Relaxed point defects in Sb2Mg3 (Ia-3)

Each is one defect in a periodic cell, named by the atoms that it adds and removes. Nearby atoms may have rearranged, and its site needn't be the most stable one. Unless it was free, the lattice is the bulk crystal's, which may come from another functional.

Mg in place of one Sb atom (Mg49Sb31, charge +3), relaxed in r2SCAN:
80
Lattice="0 0 -13.3074 0 13.3074 0 13.3074 0 0" pbc="T T T"
Sb 0.115 0.053 -13.272
Mg 4.867 1.733 -11.885
Mg 8.449 5.021 -11.946
Mg 1.728 8.364 -11.907
Mg 11.556 11.634 -11.942
Mg 5.29 11.441 -11.769
Mg 1.397 4.907 -11.669
Mg 8.087 8.476 -11.663
Mg 8.363 1.5 -11.59
Mg 11.823 1.794 -11.648
Mg 4.916 5.241 -11.586
Mg 11.611 8.165 -11.597
Mg 1.851 11.947 -11.442
Sb 6.624 3.343 -10.29
Sb 0.049 10.058 -10.268
Sb 10.157 13.297 -10.064
Sb 3.066 6.684 -10.037
Sb 9.757 6.697 -10.044
Sb 0.055 3.275 -9.821
Sb 6.59 10.025 -9.796
Mg 1.815 1.391 -8.564
Mg 11.615 5.181 -8.5
Mg 4.938 8.113 -8.522
Mg 11.796 11.533 -8.468
Mg 4.635 11.806 -8.532
Mg 8.333 11.83 -8.497
Mg 8.14 4.887 -8.445
Mg 1.391 8.426 -8.436
Mg 5.294 1.972 -8.278
Mg 11.51 1.696 -8.219
Mg 1.741 4.98 -8.191
Mg 8.409 8.353 -8.151
Sb 6.613 6.626 -6.768
Sb 0.02 13.294 -6.821
Sb 3.273 3.126 -6.726
Sb 9.965 3.526 -6.732
Sb 13.294 6.673 -6.708
Sb 3.349 9.855 -6.728
Sb 9.976 10.208 -6.74
Sb 6.534 13.268 -6.675
Mg 11.501 8.36 -5.264
Mg 1.581 11.561 -5.281
Mg 8.417 1.761 -5.181
Mg 4.862 4.974 -5.243
Mg 1.377 1.765 -5.087
Mg 11.828 4.869 -5.029
Mg 8.352 5.219 -4.984
Mg 5.186 8.294 -5.02
Mg 8.269 11.55 -4.977
Mg 4.887 11.592 -5.036
Mg 11.593 11.881 -4.981
Mg 4.903 1.648 -4.872
Mg 1.632 8.13 -4.9
Sb 6.66 3.402 -3.569
Sb 13.24 10.011 -3.591
Sb 3.101 13.252 -3.469
Sb 9.777 0.044 -3.356
Sb 3.498 6.665 -3.383
Sb 10.173 6.664 -3.415
Sb 0.002 3.311 -3.189
Sb 6.572 10.063 -3.219
Mg 11.648 1.48 -1.77
Mg 1.655 5.191 -1.826
Mg 8.359 8.097 -1.83
Mg 11.786 8.425 -1.773
Mg 8.111 1.838 -1.742
Mg 5.165 4.901 -1.721
Mg 1.377 11.517 -1.709
Mg 4.882 11.891 -1.711
Mg 1.769 1.744 -1.529
Mg 11.512 4.966 -1.548
Mg 4.808 8.354 -1.498
Mg 8.425 11.664 -1.496
Sb 9.977 3.133 -0.052
Sb 6.622 6.706 -0.061
Sb 13.274 6.678 -0.079
Sb 9.942 9.791 -0.076
Sb 6.61 0.05 -0.036
Sb 3.298 3.549 -0.021
Sb 3.283 10.233 -0.03

Mg in place of one Sb atom (Mg49Sb31, charge +5), relaxed in r2SCAN:
80
Lattice="0 0 -13.3074 0 13.3074 0 13.3074 0 0" pbc="T T T"
Sb 6.621 0.063 -13.264
Sb 3.384 3.609 -13.239
Sb 0.044 6.62 -13.244
Sb 3.387 10.214 -13.178
Mg 4.892 1.78 -11.769
Mg 8.437 4.981 -11.831
Mg 1.803 8.301 -11.829
Mg 8.3 1.478 -11.503
Mg 1.538 4.891 -11.528
Mg 5.026 5.279 -11.468
Mg 11.664 7.99 -11.504
Mg 8.057 8.39 -11.549
Mg 5.282 11.624 -11.525
Mg 11.134 11.343 -11.419
Mg 11.54 2.205 -11.318
Mg 1.988 11.543 -11.103
Sb 6.69 3.374 -10.167
Sb 13.24 9.966 -10.18
Sb 9.768 6.673 -9.981
Sb 3.608 0.068 -9.925
Sb 10.213 0.13 -9.918
Sb 3.14 6.689 -9.935
Sb 0.068 3.383 -9.7
Sb 6.687 10.019 -9.746
Mg 1.78 1.538 -8.416
Mg 11.62 5.24 -8.406
Mg 5 8.123 -8.4
Mg 8.347 11.895 -8.416
Mg 5.277 1.841 -8.282
Mg 8.127 4.906 -8.306
Mg 1.474 8.439 -8.329
Mg 11.897 11.586 -8.302
Mg 8.436 8.377 -8.118
Mg 4.902 11.619 -8.068
Mg 11.625 1.782 -8.025
Mg 1.839 5.026 -8.029
Sb 0.064 0.043 -6.688
Sb 9.991 10.235 -6.679
Sb 3.372 3.14 -6.617
Sb 10.023 3.562 -6.617
Sb 6.706 6.703 -6.603
Sb 13.301 6.709 -6.631
Sb 3.327 9.768 -6.635
Sb 6.678 13.302 -6.602
Mg 8.391 1.759 -5.251
Mg 11.419 8.304 -5.263
Mg 1.806 11.664 -5.317
Mg 4.908 5 -5.183
Mg 11.547 11.983 -5.097
Mg 1.476 1.803 -5.006
Mg 11.898 4.894 -4.958
Mg 8.042 11.422 -5.003
Mg 4.98 1.475 -4.87
Mg 8.378 5.189 -4.87
Mg 1.76 8.057 -4.918
Mg 5.19 8.436 -4.93
Sb 13.219 10.074 -3.574
Sb 6.673 3.326 -3.54
Sb 10.234 6.627 -3.313
Sb 3.563 6.687 -3.288
Sb 3.13 13.241 -3.344
Sb 9.735 13.22 -3.234
Sb 0.129 3.387 -3.091
Sb 6.626 9.994 -3.073
Mg 11.342 1.89 -2.168
Mg 1.888 11.138 -1.965
Mg 11.328 11.328 -1.98
Mg 8.304 8.045 -1.888
Mg 2.206 1.99 -1.766
Mg 11.984 8.211 -1.761
Mg 5.241 4.901 -1.689
Mg 1.784 5.282 -1.683
Mg 5.005 11.898 -1.72
Mg 7.99 1.805 -1.643
Mg 11.586 5.006 -1.408
Mg 4.892 8.348 -1.412
Mg 8.211 11.548 -1.326
Sb 9.962 3.131 -0.064
Sb 10.074 9.734 -0.09
Sb 6.708 6.677 -0.008

Mg in place of one Sb atom (Mg49Sb31, charge -1), loosely relaxed in r2SCAN:
80
Lattice="0 0 -13.3074 0 13.3074 0 13.3074 0 0" pbc="T T T"
Sb 3.3 3.48 -13.287
Sb 6.658 6.61 -13.277
Sb 9.998 9.756 -13.294
Sb 6.402 0.024 -13.134
Mg 1.784 8.371 -11.907
Mg 11.589 11.626 -11.895
Mg 1.795 11.95 -11.765
Mg 11.883 1.832 -11.673
Mg 8.322 4.841 -11.746
Mg 1.492 4.999 -11.697
Mg 8.141 8.385 -11.6
Mg 8.256 1.433 -11.504
Mg 4.956 5.063 -11.509
Mg 11.613 8.083 -11.503
Mg 4.846 11.476 -11.371
Mg 3.923 1.374 -11.34
Sb 0.082 10.015 -10.267
Sb 6.535 3.191 -10.12
Sb 10.278 0.052 -10.035
Sb 9.718 6.609 -9.98
Sb 3.166 6.702 -10.025
Sb 13.203 3.604 -9.872
Sb 6.74 10.016 -9.792
Mg 2.872 12.624 -9.189
Mg 1.97 2.002 -8.9
Mg 5.055 8.118 -8.454
Mg 11.884 11.547 -8.452
Mg 8.437 11.909 -8.472
Mg 4.962 1.469 -8.357
Mg 1.536 8.483 -8.393
Mg 8.062 4.729 -8.336
Mg 11.559 5.31 -8.347
Mg 11.719 1.749 -8.222
Mg 1.794 5.081 -8.12
Mg 8.464 8.37 -8.142
Mg 5.188 11.577 -7.917
Sb 0.418 13.286 -7.083
Sb 0.032 6.751 -6.658
Sb 10.039 10.257 -6.692
Sb 6.882 0.103 -6.616
Sb 3.361 3.229 -6.64
Sb 10.078 3.479 -6.648
Sb 6.739 6.657 -6.641
Sb 3.428 9.703 -6.626
Mg 1.916 11.638 -5.256
Mg 4.945 4.97 -5.183
Mg 11.565 8.426 -5.209
Mg 1.527 1.792 -5.077
Mg 5.039 1.529 -4.962
Mg 8.585 1.692 -5.022
Mg 11.891 4.934 -4.984
Mg 11.682 11.934 -5.011
Mg 8.436 5.167 -4.899
Mg 5.236 8.34 -4.894
Mg 8.162 11.536 -4.92
Mg 1.759 8.138 -4.843
Sb 0.034 10.086 -3.631
Sb 6.723 3.338 -3.523
Sb 3.201 0.042 -3.395
Sb 10.238 6.703 -3.364
Sb 3.55 6.582 -3.301
Sb 13.286 3.3 -3.188
Sb 9.783 13.196 -3.192
Sb 6.695 9.953 -3.093
Mg 11.55 1.521 -1.796
Mg 1.679 5.121 -1.767
Mg 11.862 8.531 -1.758
Mg 1.52 11.58 -1.789
Mg 4.971 11.818 -1.752
Mg 5.202 4.815 -1.656
Mg 8.378 8.087 -1.744
Mg 1.782 1.71 -1.562
Mg 7.996 1.707 -1.589
Mg 11.507 4.962 -1.485
Mg 4.909 8.288 -1.487
Mg 8.266 11.597 -1.244
Sb 13.282 0.033 -0.121
Sb 13.29 6.72 -0.098
Sb 3.318 10.122 -0.132
Sb 9.925 3.118 -0.004

Mg in place of one Sb atom (Mg49Sb31, charge -3), loosely relaxed in r2SCAN:
80
Lattice="0 0 -13.3074 0 13.3074 0 13.3074 0 0" pbc="T T T"
Sb 6.737 0.066 -13.286
Sb 3.616 10.037 -13.278
Sb 10.146 3.119 -13.216
Sb 0.019 6.736 -13.239
Sb 9.951 9.813 -13.243
Mg 12.349 1.37 -12.118
Mg 4.868 1.712 -11.876
Mg 8.478 4.918 -11.873
Mg 1.188 12.348 -11.939
Mg 1.815 8.489 -11.811
Mg 8.041 8.356 -11.656
Mg 1.432 4.868 -11.596
Mg 4.872 5.143 -11.616
Mg 5.247 11.569 -11.605
Mg 11.393 11.777 -11.59
Mg 8.489 1.497 -11.491
Mg 11.661 8.265 -11.434
Sb 6.638 3.341 -10.222
Sb 0.09 10.146 -10.188
Sb 3.46 13.271 -10.105
Sb 3.085 6.639 -9.967
Sb 9.77 6.681 -10.003
Sb 13.272 3.203 -9.845
Sb 10.038 0.032 -9.687
Sb 6.636 9.923 -9.743
Mg 11.598 5.094 -8.533
Mg 1.711 1.431 -8.439
Mg 5.142 1.691 -8.436
Mg 8.091 4.91 -8.386
Mg 4.922 8.091 -8.398
Mg 1.435 8.479 -8.39
Mg 11.834 11.572 -8.29
Mg 8.278 11.771 -8.302
Mg 1.693 4.872 -8.165
Mg 4.775 11.599 -8.214
Mg 11.569 1.704 -8.057
Mg 8.465 8.363 -8.104
Sb 13.239 6.687 -6.802
Sb 3.341 3.084 -6.669
Sb 9.923 3.567 -6.671
Sb 0.067 0.021 -6.569
Sb 6.678 6.677 -6.629
Sb 3.306 9.77 -6.627
Sb 10.017 10.177 -6.583
Sb 6.506 13.239 -6.62
Mg 8.356 1.651 -5.268
Mg 4.91 4.921 -5.217
Mg 11.6 8.366 -5.141
Mg 11.771 5.005 -5.029
Mg 1.652 8.038 -4.954
Mg 1.874 11.661 -5.044
Mg 5.204 8.465 -4.945
Mg 8.168 11.601 -4.94
Mg 4.917 1.434 -4.828
Mg 1.496 1.816 -4.818
Mg 8.363 5.203 -4.841
Mg 11.678 11.842 -4.824
Sb 6.681 3.304 -3.537
Sb 0.067 9.948 -3.499
Sb 9.813 0.066 -3.357
Sb 3.566 6.635 -3.386
Sb 0.032 3.621 -3.27
Sb 10.177 6.724 -3.29
Sb 3.118 0.09 -3.161
Sb 6.724 10.017 -3.13
Mg 11.777 1.718 -1.914
Mg 5.095 4.776 -1.709
Mg 1.703 5.251 -1.737
Mg 8.368 8.168 -1.707
Mg 5.016 11.834 -1.735
Mg 8.264 1.873 -1.646
Mg 11.844 8.483 -1.63
Mg 11.571 5.017 -1.473
Mg 5.004 8.278 -1.537
Mg 1.713 11.393 -1.532
Mg 8.483 11.678 -1.465
Mg 1.369 1.189 -0.959
Mg 12.452 12.455 -0.853
Sb 6.687 6.508 -0.069
Sb 3.204 3.463 -0.036

Mg in place of one Sb atom (Mg49Sb31, charge +2, atomic moments summing to 0.2 μB), relaxed in r2SCAN:
80
Lattice="0 0 -13.3074 0 13.3074 0 13.3074 0 0" pbc="T T T"
Sb 3.331 3.502 -13.305
Sb 0.167 0.096 -13.242
Mg 11.593 11.658 -11.962
Mg 8.417 5.009 -11.904
Mg 1.725 8.347 -11.934
Mg 5.201 11.398 -11.837
Mg 4.662 1.538 -11.664
Mg 1.407 4.879 -11.676
Mg 8.307 1.471 -11.596
Mg 11.835 1.815 -11.62
Mg 4.919 5.207 -11.566
Mg 11.605 8.168 -11.575
Mg 8.09 8.525 -11.633
Mg 1.971 11.931 -11.486
Sb 6.582 3.293 -10.272
Sb 0.075 10.069 -10.301
Sb 10.157 13.299 -10.078
Sb 3.059 6.687 -10.044
Sb 9.747 6.697 -10.016
Sb 0.126 3.239 -9.79
Sb 6.569 10.104 -9.8
Mg 2 1.357 -8.578
Mg 4.936 8.156 -8.565
Mg 4.52 12.003 -8.649
Mg 8.11 4.83 -8.454
Mg 11.635 5.16 -8.509
Mg 11.802 11.521 -8.496
Mg 8.325 11.872 -8.47
Mg 1.38 8.435 -8.448
Mg 5.159 1.881 -8.307
Mg 11.543 1.683 -8.225
Mg 1.766 4.99 -8.163
Mg 8.379 8.376 -8.146
Sb 0.074 13.276 -6.873
Sb 6.586 6.618 -6.807
Sb 3.362 9.893 -6.767
Sb 3.282 3.184 -6.657
Sb 9.972 3.509 -6.738
Sb 13.287 6.688 -6.708
Sb 9.979 10.224 -6.743
Sb 6.574 13.296 -6.64
Mg 11.496 8.369 -5.255
Mg 1.592 11.559 -5.278
Mg 8.426 1.736 -5.156
Mg 4.872 4.979 -5.219
Mg 1.372 1.782 -5.116
Mg 4.915 11.608 -5.074
Mg 11.819 4.876 -5.028
Mg 8.352 5.236 -5.022
Mg 5.183 8.293 -5.041
Mg 8.291 11.581 -4.961
Mg 11.617 11.903 -4.999
Mg 4.935 1.682 -4.875
Mg 1.655 8.152 -4.916
Sb 6.694 3.429 -3.557
Sb 13.241 10.015 -3.59
Sb 3.109 13.257 -3.494
Sb 3.494 6.649 -3.383
Sb 10.158 6.669 -3.412
Sb 9.805 0.034 -3.307
Sb 13.298 3.308 -3.186
Sb 6.589 10.054 -3.241
Mg 1.662 5.167 -1.798
Mg 8.355 8.108 -1.807
Mg 11.791 8.418 -1.766
Mg 11.668 1.474 -1.728
Mg 8.114 1.837 -1.725
Mg 5.189 4.897 -1.686
Mg 1.368 11.544 -1.717
Mg 4.868 11.861 -1.742
Mg 1.799 1.75 -1.56
Mg 11.489 4.95 -1.549
Mg 4.831 8.332 -1.545
Mg 8.376 11.684 -1.451
Sb 6.521 0.081 -0.055
Sb 13.246 6.647 -0.064
Sb 9.955 9.811 -0.074
Sb 3.262 10.146 -0.144
Sb 9.971 3.128 -0.015
Sb 6.624 6.732 -0.017

Mg in place of one Sb atom (Mg49Sb31, charge +4, atomic moments summing to 0.2 μB), relaxed in r2SCAN:
80
Lattice="0 0 -13.3074 0 13.3074 0 13.3074 0 0" pbc="T T T"
Sb 6.628 0.04 -13.283
Sb 3.362 3.593 -13.251
Sb 0.024 6.627 -13.267
Sb 6.696 6.69 -13.303
Sb 3.347 10.215 -13.229
Mg 4.895 1.76 -11.799
Mg 8.433 4.991 -11.808
Mg 1.79 8.305 -11.832
Mg 8.095 8.431 -11.568
Mg 11.401 11.505 -11.622
Mg 5.253 11.595 -11.557
Mg 8.305 1.476 -11.516
Mg 1.508 4.893 -11.547
Mg 5.009 5.259 -11.481
Mg 11.643 8.053 -11.533
Mg 11.586 2.102 -11.368
Mg 1.939 11.587 -11.205
Sb 6.679 3.363 -10.175
Sb 13.266 9.963 -10.172
Sb 10.214 0.078 -9.96
Sb 9.781 6.692 -9.982
Sb 3.595 0.055 -9.947
Sb 3.131 6.679 -9.945
Sb 6.658 10.001 -9.753
Sb 0.055 3.361 -9.713
Mg 1.761 1.509 -8.414
Mg 11.621 5.232 -8.412
Mg 4.979 8.12 -8.393
Mg 8.339 11.864 -8.432
Mg 5.257 1.827 -8.298
Mg 8.122 4.915 -8.329
Mg 1.498 8.434 -8.318
Mg 11.866 11.568 -8.321
Mg 11.595 1.75 -8.054
Mg 8.426 8.374 -8.124
Mg 4.895 11.622 -8.075
Mg 1.825 5.01 -8.049
Sb 0.042 0.023 -6.681
Sb 9.979 10.221 -6.673
Sb 6.691 0.006 -6.613
Sb 3.361 3.133 -6.628
Sb 10.002 3.555 -6.649
Sb 0.004 6.697 -6.617
Sb 6.695 6.694 -6.613
Sb 3.327 9.78 -6.617
Mg 1.776 11.643 -5.254
Mg 8.43 1.741 -5.212
Mg 4.914 4.979 -5.187
Mg 11.445 8.325 -5.24
Mg 1.474 1.79 -5.002
Mg 11.866 4.876 -4.967
Mg 8.066 11.447 -4.983
Mg 11.558 11.925 -5.048
Mg 4.989 1.499 -4.875
Mg 8.375 5.184 -4.881
Mg 1.741 8.096 -4.877
Mg 5.185 8.425 -4.933
Sb 6.691 3.326 -3.528
Sb 13.225 10.077 -3.533
Sb 10.221 6.633 -3.327
Sb 3.555 6.658 -3.306
Sb 3.136 13.267 -3.345
Sb 9.775 13.226 -3.232
Sb 0.078 3.346 -3.092
Sb 6.633 9.981 -3.086
Mg 11.504 1.686 -1.903
Mg 8.325 8.068 -1.862
Mg 1.686 11.402 -1.803
Mg 8.053 1.776 -1.664
Mg 2.104 1.939 -1.721
Mg 5.232 4.895 -1.686
Mg 1.752 5.252 -1.712
Mg 11.924 8.26 -1.75
Mg 11.581 11.582 -1.726
Mg 4.986 11.868 -1.738
Mg 11.568 4.986 -1.439
Mg 4.875 8.34 -1.442
Mg 8.26 11.558 -1.385
Sb 10.076 9.775 -0.083
Sb 9.961 3.137 -0.039

Mg in place of one Sb atom (Mg49Sb31, charge -2, atomic moments summing to 0.3 μB), loosely relaxed in r2SCAN:
80
Lattice="0 0 -13.3074 0 13.3074 0 13.3074 0 0" pbc="T T T"
Sb 6.729 0.065 -13.275
Sb 9.964 9.803 -13.257
Sb 10.167 3.085 -13.213
Sb 0.022 6.725 -13.239
Sb 3.502 10.13 -13.227
Mg 12.425 1.395 -12.087
Mg 4.864 1.72 -11.868
Mg 8.475 4.919 -11.887
Mg 1.261 12.27 -11.899
Mg 1.809 8.435 -11.772
Mg 1.445 4.87 -11.586
Mg 4.882 5.148 -11.602
Mg 8.054 8.37 -11.644
Mg 5.253 11.591 -11.58
Mg 11.481 11.645 -11.624
Mg 8.475 1.496 -11.491
Mg 11.663 8.228 -11.432
Sb 6.648 3.342 -10.225
Sb 0.096 10.097 -10.151
Sb 3.462 13.282 -10.088
Sb 9.764 6.672 -10.007
Sb 3.105 6.621 -9.939
Sb 10.144 0.016 -9.81
Sb 13.284 3.22 -9.833
Sb 6.644 9.94 -9.746
Mg 11.593 5.102 -8.524
Mg 1.716 1.444 -8.428
Mg 5.146 1.711 -8.432
Mg 8.084 4.914 -8.38
Mg 4.936 8.1 -8.385
Mg 1.457 8.448 -8.361
Mg 8.328 11.798 -8.365
Mg 11.854 11.561 -8.283
Mg 4.788 11.599 -8.202
Mg 11.57 1.705 -8.079
Mg 1.702 4.87 -8.141
Mg 8.469 8.366 -8.109
Sb 13.238 6.677 -6.779
Sb 3.352 3.084 -6.654
Sb 9.923 3.551 -6.678
Sb 0.056 0.029 -6.574
Sb 6.69 6.69 -6.613
Sb 3.306 9.78 -6.616
Sb 10.005 10.192 -6.588
Sb 6.542 13.253 -6.646
Mg 8.364 1.657 -5.249
Mg 4.918 4.932 -5.207
Mg 11.561 8.349 -5.159
Mg 1.848 11.664 -5.067
Mg 11.769 4.98 -5.024
Mg 1.656 8.039 -4.945
Mg 5.202 8.471 -4.936
Mg 8.141 11.589 -4.944
Mg 4.921 1.429 -4.828
Mg 1.489 1.821 -4.841
Mg 8.36 5.187 -4.839
Mg 11.657 11.854 -4.844
Sb 6.675 3.294 -3.525
Sb 0.028 9.947 -3.516
Sb 3.564 6.653 -3.368
Sb 9.802 0.044 -3.338
Sb 0.053 3.613 -3.255
Sb 10.172 6.706 -3.284
Sb 3.081 0.087 -3.139
Sb 6.69 10.032 -3.103
Mg 11.737 1.737 -1.964
Mg 5.107 4.799 -1.708
Mg 1.715 5.263 -1.73
Mg 8.348 8.164 -1.727
Mg 1.699 11.347 -1.66
Mg 5.005 11.865 -1.708
Mg 8.255 1.863 -1.638
Mg 11.84 8.453 -1.637
Mg 11.574 5.007 -1.463
Mg 4.932 8.331 -1.502
Mg 8.458 11.665 -1.452
Mg 1.321 1.337 -1.025
Mg 12.404 12.438 -0.962
Sb 6.663 6.556 -0.057
Sb 3.217 3.479 -0.032

One interstitial Mg atom (Mg97Sb64, charge +2), relaxed in r2SCAN:
161
Lattice="-13.3074 -13.3074 0 -13.3074 0 -13.3074 0 -13.3074 -13.3074" pbc="T T T"
Sb -26.556 -26.556 -26.558
Mg -15.09 -15.04 -25.091
Mg -24.896 -24.897 -24.897
Mg -18.494 -18.185 -24.905
Mg -21.628 -21.395 -24.783
Sb -16.852 -19.956 -23.282
Sb -16.457 -13.323 -23.284
Sb -19.968 -16.64 -23.072
Sb -13.257 -10.048 -23.106
Mg -18.477 -21.713 -21.653
Mg -21.654 -18.479 -21.714
Mg -18.286 -14.793 -21.714
Mg -21.395 -24.783 -21.627
Mg -14.774 -15.097 -21.647
Mg -11.577 -11.881 -21.563
Mg -24.784 -21.628 -21.396
Mg -18.191 -18.257 -21.424
Mg -15.119 -11.669 -21.39
Sb -16.638 -23.074 -19.965
Sb -19.964 -19.965 -19.965
Sb -23.286 -16.853 -19.961
Sb -16.64 -16.417 -19.958
Sb -6.671 -13.306 -19.972
Sb -13.327 -13.321 -19.926
Sb -9.981 -10.192 -19.931
Mg -18.185 -24.907 -18.496
Mg -21.714 -21.653 -18.481
Mg -15.07 -18.256 -18.505
Mg -11.527 -15.021 -18.469
Mg -18.185 -11.611 -18.51
Mg -14.792 -21.712 -18.285
Mg -21.426 -18.192 -18.26
Mg -18.504 -15.071 -18.261
Mg -18.256 -21.424 -18.192
Mg -24.908 -18.492 -18.185
Mg -11.612 -18.508 -18.185
Mg -15.021 -14.802 -18.158
Mg -8.346 -11.853 -18.157
Mg -11.849 -11.542 -18.213
Mg -14.763 -8.431 -18.25
Sb -19.956 -23.284 -16.856
Sb -13.297 -16.643 -16.841
Sb -23.076 -19.968 -16.644
Sb -16.416 -19.954 -16.639
Sb -16.845 -13.295 -16.648
Sb -10.199 -13.305 -16.622
Sb -3.54 -13.308 -16.625
Sb -16.413 -6.657 -16.634
Sb -13.325 -23.281 -16.456
Sb -19.952 -16.642 -16.422
Sb -6.655 -16.638 -16.417
Sb -13.31 -9.981 -16.409
Mg -15.043 -25.089 -15.092
Mg -11.67 -21.389 -15.118
Mg -18.257 -18.505 -15.07
Mg -21.64 -14.777 -15.098
Mg -8.36 -14.778 -15.08
Mg -15.001 -11.848 -15.08
Mg -11.601 -8.127 -15.082
Mg -14.802 -18.156 -15.019
Mg -25.087 -15.091 -15.039
Mg -11.846 -15.079 -14.998
Mg -5.228 -11.557 -15.019
Mg -18.473 -11.529 -15.023
Mg -8.12 -8.434 -15.009
Mg -14.765 -4.889 -15.01
Mg -15.098 -21.642 -14.776
Mg -21.712 -18.286 -14.797
Mg -8.432 -18.253 -14.767
Mg -18.156 -15.022 -14.804
Mg -4.889 -15.013 -14.766
Mg -11.536 -11.606 -14.757
Mg -15.081 -8.361 -14.775
Sb -10.05 -23.103 -13.258
Sb -13.324 -19.925 -13.327
Sb -16.645 -16.843 -13.293
Sb -23.277 -16.457 -13.322
Sb -9.978 -16.411 -13.305
Sb -19.923 -13.332 -13.321
Sb -13.308 -13.308 -13.309
Sb -6.668 -13.317 -13.309
Sb -16.627 -10.2 -13.31
Sb -3.378 -10.172 -13.339
Sb -9.979 -9.765 -13.313
Sb -19.973 -6.671 -13.305
Sb -13.308 -6.669 -13.318
Sb -6.656 -6.655 -13.305
Sb -16.621 -3.537 -13.307
Mg -21.56 -11.578 -11.881
Mg -18.157 -8.346 -11.852
Mg -11.539 -5.004 -11.85
Mg -11.543 -18.215 -11.85
Mg -15.079 -14.999 -11.849
Mg -8.44 -11.608 -11.845
Mg -4.908 -8.347 -11.824
Mg -21.387 -15.12 -11.666
Mg -11.881 -21.562 -11.58
Mg -18.509 -18.186 -11.61
Mg -8.125 -15.081 -11.598
Mg -14.759 -11.536 -11.608
Mg -1.654 -11.524 -11.591
Mg -11.845 -8.441 -11.611
Mg -15.016 -5.226 -11.557
Mg -15.021 -18.47 -11.527
Mg -11.604 -14.756 -11.536
Mg -18.215 -11.847 -11.543
Mg -5.005 -11.846 -11.54
Mg -8.362 -8.124 -11.542
Mg -11.584 -1.652 -11.528
Sb -13.305 -16.623 -10.203
Sb -19.933 -9.98 -10.189
Sb -6.665 -9.978 -10.19
Sb -13.332 -3.374 -10.179
Sb -10.193 -19.932 -9.982
Sb -23.101 -13.258 -10.047
Sb -16.411 -13.309 -9.983
Sb -9.763 -13.309 -9.977
Sb -10.194 -6.663 -9.982
Sb -3.544 -6.65 -9.979
Sb -13.306 -9.982 -9.769
Sb -6.671 -3.313 -9.759
Mg -14.776 -15.08 -8.364
Mg -18.252 -14.765 -8.433
Mg -11.607 -11.846 -8.44
Mg -8.124 -11.54 -8.359
Mg -5.198 -8.431 -8.354
Mg -15.004 -8.121 -8.435
Mg -1.719 -8.097 -8.414
Mg -8.358 -5.201 -8.43
Mg -11.855 -18.157 -8.349
Mg -11.826 -4.907 -8.349
Mg -8.434 -15.006 -8.118
Mg -15.08 -11.6 -8.129
Mg -11.54 -8.362 -8.125
Mg -4.88 -4.954 -8.104
Mg -8.415 -1.72 -8.095
Sb -13.305 -19.971 -6.67
Sb -16.636 -16.414 -6.659
Sb -13.317 -13.309 -6.669
Sb -6.654 -13.304 -6.656
Sb -9.98 -10.194 -6.661
Sb -3.309 -9.761 -6.667
Sb -13.304 -6.655 -6.656
Sb -6.655 -6.655 -6.655
Sb -9.982 -3.545 -6.654
Mg -11.557 -15.017 -5.226
Mg -8.43 -8.357 -5.2
Mg -1.78 -4.951 -5.19
Mg -11.848 -11.541 -5.002
Mg -8.108 -4.881 -4.955
Mg -5.192 -1.781 -4.954
Mg -15.013 -14.764 -4.889
Mg -8.345 -11.826 -4.907
Mg -4.952 -8.105 -4.879
Sb -13.31 -16.62 -3.534
Sb -6.65 -9.981 -3.547
Sb -10.172 -13.336 -3.374
Sb -9.762 -6.673 -3.314
Mg -4.951 -5.192 -1.779
Mg -11.524 -11.587 -1.654
Mg -8.095 -8.415 -1.722
